Relaxed structures from a DFT study of interstitial C near the interface of SiO2 on the polar faces of 4H-SiC

They can include metastable forms and reference structures, such as a clean host or a free molecule. Learned potentials proposed many of the starting structures, and made any amorphous part.

A periodic cell (C183H16O126Si240, charge -2), relaxed in HSE06:
565
Lattice="10.6704 11.089 0 -11.524 11.089 0 -0.8096 0.6209 25.9901" pbc="T T T"
C 4.062 4.637 0.515
C 3.644 15.725 0.547
C -7.933 7.635 0.65
C 3.175 7.633 0.637
C 0.972 5.308 0.74
C -4.95 6.87 0.72
C 6.169 6.864 0.717
C -2.826 9.039 0.712
C 8.287 9.035 0.707
C 7.539 12.139 0.749
C -3.559 12.151 0.736
C -6.581 12.726 0.665
C 4.507 12.723 0.68
C 1.89 2.389 0.784
C -1.08 3.059 0.808
C -1.912 6.078 0.817
C 0.185 8.298 0.814
C -5.79 9.823 0.808
C 5.311 9.822 0.793
C -8.776 10.575 0.792
C 2.314 10.571 0.77
C -0.672 11.217 0.767
C 10.427 11.212 0.787
C 1.467 13.486 0.765
C -1.498 14.157 0.759
C -4.485 14.989 0.794
C 6.609 14.986 0.801
C 0.618 16.443 0.819
C -2.271 17.133 0.779
C -0.235 19.386 0.838
Si 2.757 5.859 1.179
Si -7.89 13.989 1.246
Si 2.288 16.936 1.193
Si -6.235 8.089 1.347
Si 4.889 8.089 1.34
Si -4.062 10.343 1.279
Si 7.044 10.325 1.278
Si 3.198 14.004 1.252
Si 0.211 14.774 1.305
Si -5.777 16.223 1.303
Si 5.3 16.223 1.313
Si -3.619 18.39 1.32
Si 0.61 3.586 1.402
Si -2.36 4.327 1.402
Si -0.226 6.595 1.446
Si -3.253 7.33 1.353
Si 1.898 8.832 1.35
Si -1.114 9.517 1.375
Si -7.06 11.048 1.382
Si 4.034 11.049 1.373
Si -10.062 11.757 1.403
Si 1.031 11.78 1.382
Si -4.918 13.276 1.365
Si 6.169 13.27 1.365
Si -2.756 15.415 1.374
Si -0.568 17.628 1.423
Si 1.47 19.908 1.364
Si -1.528 20.585 1.391
Si -1.878 12.487 1.48
Si 9.209 12.458 1.514
C 2.756 5.849 3.132
C -3.217 7.327 3.241
C -6.21 8.082 3.237
C 4.884 8.077 3.224
C 1.91 8.811 3.239
C -4.056 10.324 3.2
C 7.041 10.316 3.198
C -7.898 13.993 3.175
C 3.198 13.994 3.181
C 0.197 14.703 3.248
C -5.791 16.206 3.204
C 5.314 16.208 3.218
C 2.372 16.953 3.18
C -3.631 18.407 3.22
C 0.624 3.615 3.279
C -2.354 4.364 3.276
C -0.217 6.579 3.299
C -1.092 9.531 3.26
C -7.056 11.044 3.261
C 4.038 11.039 3.253
C -10.052 11.764 3.281
C 1.046 11.766 3.266
C -1.915 12.49 3.325
C 9.179 12.484 3.349
C -4.924 13.249 3.25
C 6.172 13.245 3.253
C -2.777 15.452 3.259
C -0.644 17.681 3.312
C 1.487 19.903 3.255
C -1.52 20.62 3.275
Si 2.347 4.131 3.826
Si 4.456 6.346 3.825
Si -4.501 8.582 3.838
Si 6.607 8.568 3.825
Si -6.207 14.483 3.847
Si 1.912 15.235 3.814
Si -4.07 16.687 3.844
Si 0.214 1.9 3.932
Si -0.648 4.851 3.898
Si -3.655 5.602 3.861
Si 1.502 7.08 3.853
Si -1.513 7.815 3.887
Si -7.485 9.31 3.876
Si 3.613 9.312 3.868
Si 0.623 10.039 3.877
Si -2.363 10.768 3.892
Si 8.732 10.753 3.905
Si -5.346 11.527 3.867
Si 5.748 11.521 3.864
Si -8.334 12.272 3.866
Si 2.76 12.279 3.858
Si -0.209 13.01 3.907
Si -3.213 13.735 3.883
Si 7.874 13.729 3.898
Si 4.884 14.486 3.851
Si -1.058 15.945 3.877
Si 4.035 17.439 3.851
Si 1.082 18.157 3.858
Si -1.926 18.891 3.889
Si 0.197 21.116 3.889
C 2.348 4.13 5.739
C 4.458 6.347 5.731
C -4.5 8.573 5.742
C 6.596 8.567 5.732
C -6.207 14.475 5.749
C 1.921 15.219 5.74
C -4.076 16.69 5.743
C 0.204 1.902 5.806
C -0.649 4.854 5.778
C -3.647 5.601 5.756
C -6.626 6.352 5.756
C 1.499 7.078 5.75
C -1.507 7.814 5.772
C -7.483 9.309 5.773
C 3.612 9.307 5.764
C 0.627 10.034 5.775
C -2.367 10.763 5.777
C 8.727 10.76 5.787
C -5.349 11.512 5.76
C 5.747 11.509 5.759
C -8.336 12.267 5.769
C 2.762 12.266 5.765
C -0.221 12.991 5.794
C -3.221 13.727 5.77
C 7.874 13.726 5.779
C 4.891 14.475 5.755
C -1.075 15.942 5.77
C 1.075 18.169 5.762
C -1.938 18.904 5.779
C 0.198 21.123 5.786
Si 0.645 3.633 6.383
Si -2.365 4.366 6.376
Si 2.768 5.849 6.381
Si -0.212 6.585 6.369
Si -3.228 7.334 6.362
Si -6.204 8.072 6.378
Si 4.891 8.071 6.366
Si -9.184 8.799 6.393
Si 1.912 8.804 6.386
Si -1.082 9.539 6.394
Si -4.074 10.284 6.393
Si 7.019 10.279 6.394
Si -7.054 11.03 6.392
Si 4.04 11.031 6.389
Si -10.038 11.76 6.407
Si 1.057 11.765 6.398
Si -1.937 12.492 6.379
Si 9.154 12.488 6.389
Si -4.93 13.232 6.374
Si 6.161 13.23 6.379
Si -7.905 13.986 6.388
Si 3.187 13.989 6.386
Si 0.219 14.723 6.373
Si -2.786 15.456 6.365
Si -5.786 16.205 6.356
Si 5.31 16.205 6.369
Si 2.344 16.937 6.382
Si -0.637 17.671 6.364
Si -3.653 18.42 6.359
Si -1.511 20.622 6.401
C -0.208 6.586 8.247
C -3.231 7.337 8.24
C -2.789 15.45 8.249
C -5.794 16.205 8.242
C -0.635 17.674 8.248
C -3.66 18.424 8.238
C 0.649 3.632 8.262
C -2.362 4.359 8.256
C -5.364 5.113 8.253
C 2.763 5.845 8.281
C -6.205 8.07 8.274
C 4.891 8.067 8.265
C -9.185 8.801 8.286
C 1.911 8.801 8.279
C -1.082 9.54 8.281
C -4.078 10.285 8.287
C 7.017 10.281 8.289
C -7.058 11.026 8.29
C 4.038 11.024 8.289
C -10.041 11.763 8.297
C 1.056 11.763 8.292
C -1.943 12.485 8.255
C 9.153 12.482 8.262
C -4.939 13.22 8.259
C 6.158 13.216 8.264
C -7.906 13.979 8.288
C 3.191 13.977 8.289
C 0.222 14.72 8.258
C 2.338 16.933 8.286
C -1.509 20.628 8.287
Si -1.931 6.118 8.824
Si -1.478 14.199 8.845
Si 6.568 14.947 8.839
Si -4.527 14.95 8.831
Si -2.356 17.206 8.821
Si -1.053 3.107 8.851
Si 1.057 5.35 8.91
Si -4.929 6.834 8.89
Si -7.904 7.567 8.918
Si 3.193 7.57 8.913
Si 0.202 8.305 8.898
Si -2.797 9.05 8.9
Si -5.784 9.788 8.922
Si 5.312 9.786 8.921
Si -8.762 10.525 8.916
Si 2.335 10.527 8.913
Si -11.758 11.268 8.909
Si -0.66 11.271 8.903
Si -3.644 12.012 8.912
Si 7.45 12.008 8.917
Si -6.636 12.744 8.938
Si 4.458 12.744 8.941
Si -9.61 13.493 8.924
Si 1.487 13.495 8.923
Si -7.485 15.701 8.915
Si 3.61 15.699 8.92
Si 0.631 16.437 8.909
Si -5.356 17.923 8.885
Si -0.225 19.391 8.9
Si -3.224 20.136 8.902
C -1.042 3.091 10.712
C -1.932 6.12 10.672
C -1.467 14.183 10.707
C -4.539 14.937 10.683
C 6.558 14.934 10.689
C -2.359 17.209 10.67
C 1.055 5.343 10.82
C -4.928 6.83 10.786
C -7.902 7.566 10.825
C 3.195 7.568 10.82
C 0.196 8.296 10.788
C -2.8 9.046 10.794
C -5.786 9.785 10.825
C 5.311 9.784 10.827
C -8.769 10.524 10.803
C 2.329 10.524 10.802
C -11.764 11.274 10.801
C -0.666 11.276 10.795
C -3.643 12.013 10.823
C 7.453 12.01 10.83
C -9.613 13.5 10.829
C 1.484 13.5 10.831
C -7.483 15.699 10.822
C 3.613 15.697 10.828
C 0.628 16.431 10.82
C -5.357 17.919 10.783
C -0.231 19.384 10.791
C -3.228 20.134 10.798
C -6.642 12.74 10.867
C 4.454 12.739 10.872
Si -2.363 4.352 11.09
Si -2.789 15.443 11.088
Si -5.324 5.092 11.389
Si -0.256 6.562 11.394
Si -3.213 7.299 11.384
Si -9.199 8.798 11.417
Si 1.898 8.8 11.415
Si -1.082 9.544 11.389
Si -4.076 10.281 11.435
Si 7.021 10.278 11.444
Si -10.051 11.765 11.405
Si 1.046 11.766 11.405
Si -1.934 12.517 11.449
Si -4.916 13.254 11.447
Si -5.75 16.182 11.385
Si -0.682 17.648 11.393
Si -3.64 18.386 11.383
Si -1.51 20.63 11.394
Si -1.51 1.422 11.458
Si 0.606 3.621 11.456
Si 2.767 5.844 11.452
Si -6.194 8.06 11.462
Si 4.903 8.059 11.463
Si -7.076 10.997 11.475
Si 4.022 10.998 11.479
Si 6.179 13.251 11.455
Si -7.921 13.991 11.496
Si 3.174 13.991 11.506
Si 0.18 14.711 11.458
Si 2.339 16.93 11.459
C -2.358 4.333 12.813
C -2.784 15.423 12.812
C -5.279 5.078 13.267
C -0.285 6.53 13.294
C -3.195 7.266 13.277
C -9.22 8.793 13.289
C 1.878 8.794 13.29
C -1.081 9.557 13.257
C -4.079 10.279 13.322
C 7.019 10.275 13.335
C -10.05 11.766 13.26
C 1.048 11.765 13.261
C -5.705 16.167 13.265
C -0.711 17.615 13.291
C -3.623 18.353 13.276
C -1.509 20.642 13.263
C -1.517 1.445 13.438
C 0.563 3.623 13.408
C 2.786 5.857 13.357
C 4.92 8.05 13.405
C -6.178 8.052 13.402
C -7.083 10.975 13.393
C 4.016 10.976 13.398
C -1.941 12.54 13.425
C -4.904 13.264 13.38
C 6.193 13.261 13.389
C 0.137 14.714 13.413
C 2.356 16.944 13.367
C -7.942 14.009 13.457
C 3.153 14.009 13.47
Si -0.905 4.79 13.841
Si -3.46 5.433 13.787
Si -1.502 7.814 13.839
Si -1.33 15.878 13.841
Si -3.885 16.521 13.787
Si -1.927 18.896 13.837
Si -2.743 2.878 13.876
Si -6.542 6.295 13.923
Si 4.558 6.293 13.924
Si 1.421 7.07 13.891
Si -10.479 10.043 13.877
Si 0.616 10.045 13.878
Si -2.37 10.775 13.92
Si 8.728 10.762 13.943
Si -3.169 13.967 13.87
Si 0.992 18.158 13.896
Si 0.222 1.87 13.993
Si 2.245 4.194 14.038
Si -4.434 8.524 13.952
Si 6.665 8.518 13.96
Si -7.544 9.208 14.033
Si 3.555 9.211 14.031
Si -5.363 11.514 13.957
Si 5.735 11.512 13.972
Si -8.365 12.234 13.952
Si 2.731 12.233 13.962
Si -0.203 12.961 13.992
Si -6.176 14.501 13.957
Si 4.92 14.502 13.963
Si 1.814 15.285 14.068
C -2.377 4.408 15.128
C -2.805 15.492 15.129
H 1.261 7.141 15.338
H 0.825 18.233 15.342
O -6.296 6.16 15.547
O -1.558 7.947 15.468
O -10.428 10.214 15.518
O 0.662 10.21 15.521
O -2.366 10.513 15.548
O -1.981 19.008 15.465
O 4.803 6.152 15.552
O 6.993 8.535 15.589
O -4.105 8.559 15.58
O -7.773 8.922 15.645
O 3.329 8.929 15.648
O 8.735 10.477 15.572
O -5.506 11.517 15.568
O 5.594 11.506 15.585
O -8.575 12.12 15.58
O 2.519 12.104 15.59
O -0.001 12.745 15.649
O -6.02 14.711 15.587
O 5.087 14.718 15.589
O 0.421 1.653 15.652
O 1.987 4.484 15.653
O 1.548 15.565 15.682
Si -2.612 9.006 16.115
Si -3.035 20.051 16.135
H -2.394 4.451 16.213
Si -9.995 11.631 16.21
Si 1.093 11.627 16.218
H -2.823 15.532 16.215
Si -6.34 15.991 16.524
Si 4.744 15.999 16.52
H -0.734 1.7 17.126
Si 2.394 5.131 17.09
O 2.445 6.745 17.082
Si -8.044 8.229 17.109
Si 3.081 8.241 17.111
Si -5.341 11.824 17.131
Si 5.751 11.825 17.149
H -1.145 12.868 17.114
Si 1.953 16.201 17.144
O 2.018 17.818 17.073
O -4.139 12.89 17.269
O 6.986 12.856 17.279
O 3.446 15.64 17.397
O -7.654 15.652 17.398
O -4.847 5.279 17.654
O -2.354 8.947 17.682
O -5.258 16.335 17.668
O -2.77 19.941 17.696
O -6.59 8.192 17.804
O 4.535 8.181 17.798
O -5.037 10.391 17.83
O -9.876 11.496 17.804
O 1.207 11.478 17.816
O -6.677 12.498 17.763
O 4.424 12.532 17.76
O 6.06 10.397 17.867
O -1.598 12.545 17.9
O -1.146 1.488 17.972
O -9.064 9.091 18.016
O 2.078 9.09 18.053
O 1.494 4.591 18.32
O -2.392 3.77 18.437
Si -2.985 13.185 18.366
Si 8.122 13.242 18.358
O 1.096 15.682 18.392
O -2.205 6.433 18.577
Si -5.533 9.071 18.632
O -2.84 14.794 18.582
Si 5.579 9.059 18.653
O -2.583 17.507 18.833
Si -2.719 7.939 18.886
Si -9.665 10.296 18.913
Si 1.463 10.305 18.933
O -4.322 8.079 19.035
Si -3.129 19.031 18.985
O -4.746 19.146 19.064
Si -5.242 5.018 19.248
Si -7.014 13.269 19.152
Si 4.079 13.309 19.157
O -8.57 13.682 19.253
O 2.54 13.719 19.313
Si -5.653 16.079 19.263
Si -2.421 5.059 19.414
O -6.071 14.529 19.403
O 5.057 14.55 19.396
Si 1.859 3.699 19.64
O 0.053 9.982 19.638
Si -2.832 16.079 19.585
O -0.427 21.168 19.599
O -3.485 12.372 19.677
H -6.703 16.982 19.725
H 4.383 16.998 19.74
O 7.621 12.633 19.765
Si 1.392 14.794 19.764
O -6.228 9.574 19.982
O 4.85 9.552 19.991
O -0.006 13.972 20.009
O -3.876 5.211 20.102
O -8.628 10.603 20.135
O 0.499 3 20.17
O -1.972 8.411 20.218
O 2.492 10.635 20.157
O -4.333 16.247 20.177
O -6.65 12.234 20.324
O 4.505 12.244 20.288
O -2.477 19.702 20.28
O 0.613 18.057 20.483
O -1.307 4.874 20.562
Si -7.098 10.728 20.675
Si 4.039 10.76 20.671
Si -1.022 9.585 20.778
O -1.77 15.782 20.757
Si -1.474 20.861 20.794
O 2.42 4.629 20.87
O 1.777 15.584 21.101
O -1.997 10.785 21.221
O 9.148 11.052 21.198
Si -2.985 12.068 21.179
Si 8.159 12.316 21.249
Si -0.98 14.415 21.233
Si -0.55 3.617 21.254
O -2.105 13.334 21.604
C 0.369 17.761 21.637
O -1.627 2.517 21.703
O 1.074 6.683 21.764
O -0.231 8.987 22.058
O -4.29 11.874 22.124
O -0.709 20.376 22.117
Si 1.646 5.22 22.173
O -6.683 10.611 22.234
O 4.495 10.67 22.221
O 6.866 12.069 22.204
O 0.377 4.221 22.457
O -0.048 14.693 22.497
Si 0.81 16.125 22.542
Si 0.217 7.619 22.768
Si -0.474 18.929 22.829
Si -5.557 11.455 23.055
Si 5.601 11.511 23.074
O -1.103 6.78 23.227
O -1.968 18.346 23.196
O 2.521 5.438 23.514
O 2.054 16.486 23.579
O -6.348 12.625 23.806
O 4.781 12.604 23.896
O -0.408 16.587 23.88
O 1.178 7.907 24.041
O 0.619 19.149 24.044
O -2.266 4.47 24.138
O -2.859 15.594 24.072
Si -1.919 17.003 24.185
O -1.336 2.045 24.336
O -6.058 6.005 24.332
O -7.214 8.183 24.291
O -4.452 8.249 24.312
O 3.957 8.234 24.297
O 2.346 10.131 24.343
O -4.976 10.64 24.308
O 6.181 10.602 24.259
O -0.023 11.289 24.347
O -1.843 13.141 24.31
O -7.352 14.793 24.259
O 3.776 14.791 24.296
O -6.475 17.107 24.311
O -4.807 19.298 24.339
O -8.682 10.156 24.392
O -2.418 10.403 24.353
O -11.087 11.278 24.371
O -8.913 12.712 24.409
O 2.197 12.692 24.398
O -2.802 21.489 24.355
Si -1.501 5.88 24.501
Si 3.224 16.246 24.637
Si -7.842 16.255 24.621
Si -5.826 7.522 24.839
Si 5.325 7.524 24.846
Si -8.712 8.581 24.784
Si 2.45 8.584 24.78
Si -3.806 9.68 24.849
Si 7.345 9.66 24.841
Si -7.438 13.293 24.768
Si 3.653 13.297 24.791
Si -9.59 11.345 24.942
Si 1.478 11.349 24.918
Si 9.64 11.643 24.915
Si -1.497 11.671 24.89
Si -2.781 14.273 25.021
Si -2.297 3.127 25.076
O -0.094 5.668 25.32
O -2.53 6.781 25.375
O 7.028 13.233 25.364
O -4.128 13.27 25.352
O -2.759 17.794 25.379
H 0.997 3.013 25.681
H -0.643 8.875 25.71
H -6.645 10.451 25.707
H 4.472 10.456 25.691
H 0.6 14.114 25.659
H -5.27 15.592 25.69
H 5.815 15.599 25.696
H -1.056 19.944 25.735
